Relaxed crystal structures

Ba4Te2I3 (P-3m1), relaxed in r2SCAN:
{"group": "P-3m1", "cell": {"a": 5.022, "c": 19.332}, "sites": [["Ba", "2c", 0, 0, 0.3113], ["Ba", "2d", "1/3", "2/3", 0.1083], ["Te", "2d", "1/3", "2/3", 0.794], ["I", "1a", 0, 0, 0], ["I", "2d", "1/3", "2/3", 0.4075]]}

Ba4Te2I3 (Immm), relaxed in r2SCAN:
{"group": "Immm", "cell": {"a": 4.956, "b": 6.987, "c": 24.799}, "sites": [["Ba", "4i", 0, 0, 0.1018], ["Ba", "4i", 0, 0, 0.296], ["Te", "4j", 0.5, 0, 0.1975], ["I", "2b", 0, 0.5, 0.5], ["I", "4j", 0.5, 0, 0.4001]]}

Rb2HfS3 (Pnma), relaxed in r2SCAN:
{"group": "Pnma", "cell": {"a": 6.845, "b": 12.403, "c": 8.737}, "sites": [["Rb", "8d", 0.2354, 0.0911, 0.0908], ["Hf", "4c", 0.2652, 0.25, 0.6664], ["S", "4c", 0.298, 0.25, 0.4004], ["S", "8d", 0.0071, 0.1136, 0.7368]]}
